Relaxed structures: amorphous Al45Hf38La17 oxide

A learned potential made each cell by melting and quenching, and DFT then relaxed it at 0 K.

A cell of the glass, with its volume free (Al16Hf14La6O61), relaxed in r2SCAN+rVV10:
97
Lattice="10.6298 0 0 0 10.6298 0 0 0 10.6298" pbc="T T T"
O 10.148 7.4 0.081
Al 1.216 7.865 0.11
Al 1.876 0.267 0.311
O 4.45 6.456 0.316
O 7.792 6.686 0.288
Al 4.99 10.246 0.555
O 6.028 1.028 0.741
O 9.364 4.123 0.657
O 5.712 3.747 0.93
O 8.306 9.889 0.88
O 1.397 9.375 1.046
Hf 4.088 2.362 1.133
Al 7.814 0.942 1.158
Hf 6.172 5.827 1.158
O 1.852 6.559 1.178
O 2.791 3.947 1.622
O 2.31 1.181 1.891
O 10.289 2.287 1.851
O 4.508 9.675 2.15
La 8.912 8.165 2.208
O 7.735 2.305 2.295
Al 9.042 3.702 2.401
O 6.471 7.504 2.372
O 7.461 4.842 2.57
Al 1.038 6.278 2.712
Al 1.001 1.894 2.822
Al 6.364 3.336 2.755
O 10.428 5.053 2.872
O 4.934 5.375 2.936
O 4.682 2.626 3.045
Al 5.847 9.016 3.034
O 7.296 9.953 3.311
La 2.316 9.62 3.387
Hf 3.386 4.322 3.508
O 0.628 7.807 3.498
O 1.47 3.247 3.909
O 2.21 5.89 4.023
O 1.05 0.761 4.194
O 9.065 3.503 4.274
Al 0.009 4.238 4.533
La 6.433 6.224 4.462
O 8.358 7.735 4.555
O 6.418 3.413 4.655
O 5.43 8.539 4.677
O 3.65 1.062 5.291
Al 1.367 6.999 5.342
Hf 7.649 9.728 5.299
O 3.643 3.566 5.4
O 10.513 5.726 5.484
O 2.623 8.369 5.456
Hf 1.916 1.97 5.62
Al 7.928 3.571 5.596
O 9.124 0.196 5.677
Hf 5.256 2.176 5.878
Al 4.278 8.152 5.927
O 6.113 0.291 5.975
O 0.164 3.222 6.139
O 4.608 6.419 6.067
O 7.757 5.295 6.309
Hf 9.198 7.105 6.328
O 0.286 8.11 6.368
O 1.931 5.919 6.766
O 7.566 2.484 6.903
Hf 3.637 4.908 6.99
O 7.874 8.482 6.969
O 1.401 0.7 7.119
O 5.49 4.01 7.365
O 4.523 8.998 7.475
La 9.495 1.236 7.645
O 2.283 3.276 7.556
Hf 0.475 4.627 7.63
Al 5.528 10.476 7.609
Al 6.707 5.293 7.817
Hf 1.248 9.288 7.819
O 4.607 1.388 7.858
O 9.663 6.12 8.07
O 6.137 6.842 8.417
O 6.952 0.124 8.579
O 10.163 9.653 8.571
Hf 2.709 1.677 8.778
O 10.033 3.367 8.834
O 3.692 5.64 8.803
Hf 4.438 7.553 9.144
O 7.527 4.666 9.22
O 2.174 7.885 9.215
O 2.2 10.371 9.211
La 6.568 2.539 9.309
La 7.96 8.805 9.397
O 1.02 5.123 9.623
O 3.555 3.188 9.946
Hf 9.3 5.581 10.012
O 5.436 8.97 10.135
O 1.042 1.712 10.169
O 8.608 1.656 10.312
Hf 2.772 5.121 10.532
O 3.704 0.696 10.611
Al 10.119 2.608 10.593

A cell of the glass, with its volume free (Al17Hf14La7O64), relaxed in r2SCAN+rVV10:
102
Lattice="10.9372 0 0 0 10.9372 0 0 0 10.9372" pbc="T T T"
O 6.596 1.095 0.049
O 10.746 0.147 0.305
Hf 10.858 2.201 0.316
Hf 5.531 2.765 0.436
O 2.575 10.51 0.358
O 10.048 4.05 0.574
O 8.03 8.343 0.652
Al 1.038 9.575 0.705
Hf 6.923 10.164 0.673
O 1.773 2.31 1.114
O 7.38 3.679 1.204
Al 2.772 0.909 1.424
O 4.841 4.352 1.426
O 1.97 8.141 1.441
O 5.296 6.921 1.457
O 4.331 1.645 1.637
O 10.451 7.795 1.707
Al 10.069 0.184 1.946
Hf 6.512 5.417 1.971
O 8.394 10.759 2.03
O 0.811 5.402 2.115
Al 8.811 7.859 2.249
O 10.208 1.915 2.256
La 2.747 4.265 2.285
La 4.049 8.633 2.262
O 5.804 10.402 2.427
O 0.534 10.199 2.503
O 8.253 6.203 2.571
O 3.061 0.147 3.11
Hf 0.977 7.241 3.06
Al 4.851 0.772 3.207
La 9.771 4.305 3.163
O 2.94 6.441 3.397
O 5.957 2.142 3.568
O 8.669 8.783 3.745
Al 1.618 10.304 3.881
O 6.097 4.942 3.994
La 7.68 0.394 4.319
O 10.563 6.396 4.27
O 1.979 8.646 4.313
O 3.479 3.676 4.38
Al 5.223 3.456 4.462
O 4.751 8.412 4.691
O 9.203 2.227 4.955
O 5.187 0.261 5.064
O 0.905 0.428 5.051
O 0.76 3.484 5.1
O 8.545 4.728 5.264
Hf 3.423 6.98 5.305
Al 10.883 1.94 5.381
Al 9.029 8.509 5.407
Hf 6.832 5.783 5.771
Al 2.431 3.702 5.871
Al 4.659 9.654 5.913
O 5.217 2.929 6.137
O 2.135 5.545 6.15
O 4.857 5.875 6.242
O 8.297 9.974 6.153
O 7.856 7.419 6.257
O 10.492 8.255 6.333
O 2.723 1.98 6.416
Al 8.432 3.332 6.42
La 10.663 5.779 6.439
Al 4.428 1.311 6.48
Al 1.69 0.512 6.744
O 3.395 10.657 6.666
O 0.129 1.486 7.089
O 3.141 7.912 7.079
O 7.892 1.83 7.168
O 7.032 4.454 7.228
O 5.57 9.42 7.379
O 9.77 3.84 7.524
O 3.099 4.018 7.782
Hf 7.465 9.039 7.781
O 1.335 10.292 8.044
O 5.291 1.403 8.103
Hf 5.245 3.752 8.077
Hf 2.976 6.181 8.236
Hf 0.184 8.676 8.24
O 0.938 6.778 8.332
Al 10.448 2.478 8.355
O 9.207 8.424 8.844
Hf 7.199 1.331 8.912
O 4.873 5.52 9.001
La 3.557 9.754 9.031
O 6.825 7.57 9.051
O 7.477 10.352 9.343
O 0.941 2.678 9.419
Al 2.523 3.48 9.428
O 6.67 3.292 9.571
O 9.228 2.251 9.686
O 3.506 7.556 9.689
O 9.326 5.951 9.807
O 4.086 2.884 9.952
O 2.276 5.082 10.055
Al 8.293 7.364 10.057
O 0.693 8.685 10.174
Hf 5.37 7.044 10.328
Hf 8.379 4.268 10.41
La 0.526 6.381 10.813
O 7.083 5.862 10.883
O 5.309 9.117 10.878

A cell of the glass, with its volume free (Al16Hf14La6O61), relaxed in r2SCAN+rVV10:
97
Lattice="10.666 0 0 0 10.666 0 0 0 10.666" pbc="T T T"
Hf 9.4 7.884 0.224
O 6.587 4.12 0.488
Al 5.22 8.581 0.496
O 10.601 6.092 0.618
O 9.406 10.145 0.716
O 5.5 1.223 0.785
Hf 0.897 9.908 0.845
Hf 4.758 3.314 0.912
Al 8.311 3.669 0.851
O 7.071 8.789 0.882
O 3.56 4.955 0.992
O 5.368 6.817 0.973
Hf 7.456 0.212 1.096
O 8.402 1.962 1.132
O 2.871 2.202 1.2
Al 7.032 7.038 1.425
Hf 3.7 0.39 1.723
O 0.066 8.355 1.867
La 1.068 3.762 2.057
O 4.758 9.331 2.105
O 9.336 4.145 2.208
O 8.634 6.922 2.153
Al 10.613 6.718 2.497
O 1.996 10.246 2.48
O 4.975 3.446 2.905
O 1.431 5.84 2.993
O 7.293 0.467 3.059
O 6.374 7.422 3.249
O 0.396 1.915 3.285
La 3.746 5.68 3.439
O 3.581 1.189 3.595
La 8.747 2.4 3.738
Al 5.186 8.664 3.729
Al 8.103 7.22 3.859
Hf 1.569 0.645 4.222
O 9.988 7.042 4.198
Al 4.24 2.65 4.331
O 8.341 8.902 4.398
O 3.825 7.815 4.461
Al 7.415 10.349 4.597
O 3.043 3.92 4.696
O 0.317 9.988 4.809
O 7.813 5.896 4.963
O 5.714 9.869 5.003
Al 10.032 8.597 5.13
O 6.876 3.182 5.287
O 8.218 0.801 5.639
O 9.616 3.269 5.776
O 3.031 10.234 5.766
Al 6.813 4.841 5.869
O 1.254 1.731 6.005
O 4.403 2.005 5.971
O 5.186 5.293 6.227
La 9.884 5.665 6.219
O 0.873 7.756 6.188
Hf 2.852 8.073 6.243
Al 4.727 0.278 6.275
O 9.192 8.278 6.691
Hf 7.675 2.299 6.949
Al 0.084 2.684 7.018
O 3.078 6.274 7.114
La 3.244 3.853 7.168
O 6.248 0.575 7.299
O 7.866 4.541 7.322
Hf 1.936 0.376 7.388
O 4.588 8.317 7.476
O 0.651 4.271 7.645
Al 4.879 6.485 7.569
La 7.147 8.927 7.812
O 0.068 10.501 7.93
O 6.628 6.716 8
O 2.173 9.02 8.047
O 3.913 0.251 8.071
O 9.428 2.048 8.082
Hf 0.092 8.43 8.066
O 1.823 2.063 8.379
O 6.425 2.909 8.552
O 10.146 6.563 8.566
Hf 7.034 5.031 9.149
O 4.808 5.395 9.104
Al 3.691 9.263 9.067
Hf 5.502 1.183 9.188
O 8.999 9.068 9.163
Hf 9.566 0.524 9.459
O 7.52 0.588 9.649
Hf 10.639 4.937 9.604
O 3.996 2.554 9.685
O 5.348 9.695 9.762
O 8.873 4.12 9.898
Al 2.149 2.147 10.138
O 0.58 8.552 10.073
O 3.712 7.843 10.201
O 1.324 3.73 10.381
O 0.588 1.081 10.525
Al 4.141 6.182 10.543
O 7.793 6.526 10.455
O 2.845 10.354 10.606

A cell of the glass, with its volume free (Al18Hf14La6O64), relaxed in r2SCAN+rVV10:
102
Lattice="10.9974 0 0 0 10.9974 0 0 0 10.9974" pbc="T T T"
O 5.759 5.724 0.173
O 10.843 9.863 0.232
O 6.428 2.966 0.352
O 10.292 4.769 0.376
O 4.813 9.488 0.458
O 6.748 0.207 0.776
O 8.82 1.908 1.077
O 1.294 2.979 1.226
O 2.735 0.418 1.366
La 8.818 10.167 1.575
O 1.972 9.101 1.705
Al 5.146 5.833 1.83
O 0.027 7.193 1.75
O 4.16 7.275 1.799
Hf 3.151 2.367 1.88
O 4.217 4.285 1.946
Hf 6.831 1.836 2.018
Al 10.249 5.631 1.95
O 6.999 8.484 1.959
Al 5.302 8.726 1.953
Al 1.622 10.79 2.639
Al 2.936 8.067 2.746
O 10.874 10.975 2.709
O 4.96 1.896 2.781
La 10.404 2.269 2.886
O 0.193 4.646 3.04
O 8.805 5.897 2.991
O 7.76 0.503 3.241
O 7.63 3.308 3.244
O 6.234 6.183 3.184
Al 7.793 7.459 3.167
O 9.288 8.534 3.219
O 4.279 9.177 3.403
O 2.019 1.55 3.499
O 1.983 7.207 3.93
Hf 0.121 8.39 3.894
O 1.818 9.794 4.13
Al 8.291 4.636 4.201
La 5.367 3.732 4.369
Al 0.072 5.095 4.717
O 7.18 7.958 4.786
Al 7.866 0.887 4.911
Al 3.427 9.734 4.885
O 9.71 4.051 5.106
O 4.425 5.928 5.053
Al 6.107 6.552 5.132
O 10.678 6.78 5.124
O 9.607 1.263 5.164
Al 2.527 1.585 5.193
O 7.096 5.094 5.389
O 3.601 0.271 5.634
O 6.69 1.968 5.575
O 3.65 2.911 5.629
O 1.498 4.854 5.679
O 10.654 9.205 5.689
Hf 2.698 6.535 5.767
O 8.076 10.395 5.881
Al 9.838 10.693 6.023
O 3.603 8.456 6.077
O 1.221 2.197 6.222
Al 7.255 8.853 6.366
O 6.047 7.292 6.821
Hf 10.493 7.537 7.114
La 5.366 1.177 7.206
La 10.152 2.725 7.191
Hf 2.439 3.614 7.17
O 5.877 9.809 7.23
O 1.505 7.302 7.376
Al 4.807 8.426 7.373
O 10.424 0.316 7.51
O 3.246 5.429 7.501
O 8.51 8.236 7.489
O 9.918 5.824 7.909
O 3.481 2.234 8.166
O 1.04 3.532 8.729
O 5.566 4.234 8.817
O 4.266 7.694 8.833
La 6.704 6.193 8.919
O 10.561 8.799 8.863
Hf 2.598 6.659 9.028
O 6.882 1.225 9.113
Al 8.659 8.647 9.253
Al 3.101 1.319 9.547
O 9.918 1.841 9.526
O 8.469 4.304 9.486
Hf 10.62 10.945 9.457
O 4.282 10.984 9.54
O 6.886 8.527 9.619
Al 9.781 5.558 9.695
O 1.699 0.285 9.768
O 0.657 6.101 9.879
O 8.627 10.306 9.931
Hf 6.275 10.4 10.057
Hf 8.109 2.458 10.221
O 2.059 8.278 10.204
O 2.977 5.08 10.345
O 9.195 7.188 10.287
Hf 4.864 4.033 10.576
Hf 1.193 4.158 10.625
O 3.508 2.442 10.847
Hf 0.182 7.961 10.89
Hf 2.936 9.922 10.961

A cell of the glass, with its volume free (Al16Hf14La6O61), relaxed in r2SCAN+rVV10:
97
Lattice="10.6935 0 0 0 10.6935 0 0 0 10.6935" pbc="T T T"
O 2.864 9.066 0.305
O 0.325 2.921 0.415
O 10.482 10.093 0.38
O 7.944 8.606 0.468
La 8.878 3.858 0.579
O 5.117 7.042 0.807
Hf 6.524 1.181 0.93
Hf 5.26 5.136 0.998
O 3.677 3.606 1.1
Hf 1.787 4.179 1.06
O 8.414 1.637 1.157
O 1.857 0.751 1.358
Hf 0.419 7.07 1.448
O 7.228 5.219 1.478
O 2.292 6.162 1.492
O 5.899 10.164 1.619
O 10.662 5.179 1.918
La 10.47 1.133 2.292
Hf 7.288 8.853 2.3
O 6.102 2.7 2.369
O 9.35 7.47 2.54
La 3.124 9.88 2.535
O 1.167 8.361 2.695
O 1.808 3.35 2.942
O 4.434 5.123 2.937
Hf 3.898 2.984 3.081
O 9.044 3.592 3.128
Al 3.131 6.324 3.115
Hf 8.103 5.808 3.195
O 8.775 9.986 3.216
O 3.985 7.849 3.292
O 4.081 1.053 3.442
O 6.744 7.203 3.39
Al 7.454 2.878 3.624
Hf 10.369 8.726 4.032
Hf 0.325 4.274 4.198
O 0.636 10.536 4.215
O 1.889 5.737 4.255
O 6.377 9.553 4.251
O 6.985 4.451 4.402
O 7.504 1.376 4.497
O 9.521 5.912 4.608
O 0.278 2.459 4.95
Hf 5.228 7.87 4.917
Al 7.928 10.309 4.897
O 4.021 3.155 5.054
La 5.268 0.813 5.519
O 0.762 8.013 5.585
O 8.982 8.909 5.554
Al 0.768 0.929 5.679
O 3.423 7.344 5.755
Al 6.768 5.005 6.049
Al 1.84 6.361 6.04
O 6.453 6.734 6.109
O 0.469 5.011 6.181
Al 9.607 5.795 6.342
O 2.386 0.792 6.437
O 5.086 9.206 6.438
Al 3.868 3.985 6.529
O 7.377 10.522 6.642
O 10.186 0.26 6.769
O 8.319 4.722 6.83
O 5.549 4.242 6.98
O 2.932 5.303 7.077
Hf 10.439 8.844 7.198
O 7.375 2.403 7.597
O 9.382 7.013 7.623
La 3.084 8.686 7.641
O 4.998 1.208 7.763
O 1.172 7.052 7.765
La 6.942 8.405 7.809
Hf 8.481 0.761 8.046
Al 2.943 1.449 7.996
O 3.532 3.132 8.052
Al 8.517 3.679 8.246
O 8.981 9.414 8.649
O 1.01 9.54 8.572
O 9.635 2.343 8.748
Hf 5.639 3.044 8.707
Al 10.667 6.325 8.819
Al 3.224 5.233 8.864
O 1.503 1.724 9.046
O 9.98 4.692 9.019
O 3.367 0.082 9.089
Al 5.186 0.176 9.242
O 3.474 6.955 9.214
Al 0.493 3.149 9.308
O 5.195 9.039 9.31
O 7.039 0.373 9.537
O 7.311 3.93 9.573
O 1.724 4.614 9.673
O 4.763 4.706 9.712
Hf 1.634 10.619 10.22
O 5.131 1.747 10.313
O 10.367 7.36 10.264
Al 9.392 8.971 10.319
Al 4.181 8.009 10.413
